Relaxed structures from a DFT study of the reaction cyclo[C(CCH)CCHCHCHCH]* → cyclo[C(C)CCHCHCHCH]* + CH* on Mo(110) precovered with 10.7 O per nm²

They can include metastable forms and reference structures, such as a clean host or a free molecule. Learned potentials proposed many of the starting structures, and made any amorphous part.

A slab (Mo64O12), relaxed in rev-vdW-DF2 with the first 32 atoms held:
76
Lattice="10.9074 0 0 -3.6358 10.2836 0 0 0 25" pbc="T T F"
Mo 0 0 6
Mo 2.727 0 6
Mo 5.454 0 6
Mo 8.181 0 6
Mo -0.909 2.571 6
Mo 1.818 2.571 6
Mo 4.545 2.571 6
Mo 7.272 2.571 6
Mo -1.818 5.142 6
Mo 0.909 5.142 6
Mo 3.636 5.142 6
Mo 6.363 5.142 6
Mo -2.727 7.713 6
Mo 0 7.713 6
Mo 2.727 7.713 6
Mo 5.454 7.713 6
Mo 0.909 1.285 8.226
Mo 3.636 1.285 8.226
Mo 6.363 1.285 8.226
Mo 9.089 1.285 8.226
Mo 0 3.856 8.226
Mo 2.727 3.856 8.226
Mo 5.454 3.856 8.226
Mo 8.181 3.856 8.226
Mo -0.909 6.427 8.226
Mo 1.818 6.427 8.226
Mo 4.545 6.427 8.226
Mo 7.272 6.427 8.226
Mo -1.818 8.998 8.226
Mo 0.909 8.998 8.226
Mo 3.636 8.998 8.226
Mo 6.363 8.998 8.226
Mo 1.855 2.552 10.447
Mo -1.797 5.149 10.403
Mo 0.923 5.12 10.445
Mo 6.397 5.12 10.448
Mo 2.725 -0.001 10.488
Mo 4.583 2.542 10.491
Mo -0.881 2.59 10.454
Mo 7.307 2.563 10.46
Mo 3.67 5.102 10.46
Mo -0.001 7.697 10.467
Mo 2.722 7.674 10.452
Mo 5.476 7.685 10.515
Mo 8.181 7.706 10.466
Mo 1.841 10.259 10.482
Mo 4.596 10.265 10.497
Mo 7.268 10.268 10.521
Mo 0.021 3.916 12.572
Mo -0.781 6.436 12.646
Mo 1.913 6.365 12.648
Mo 7.396 6.423 12.606
Mo 6.473 1.05 12.684
Mo 3.717 1.224 12.749
Mo 0.964 1.343 12.732
Mo 9.171 1.429 12.655
Mo 5.559 3.69 12.665
Mo 2.763 3.828 12.732
Mo 8.256 3.923 12.661
Mo 4.722 6.186 12.73
Mo 3.628 8.702 12.677
Mo 0.963 8.947 12.738
Mo -1.767 9.025 12.692
Mo 6.17 9.177 13.12
O 8.041 0.035 13.717
O 7.02 2.786 13.794
O 7.649 8.041 13.783
O 5.048 0.273 13.933
O 2.258 0.376 13.911
O 4.153 2.898 13.882
O 1.259 3.042 13.878
O 3.219 5.456 13.881
O 4.989 7.801 13.937
O 2.222 7.927 13.914
O -0.482 7.981 13.874
O 10.45 0.583 13.978
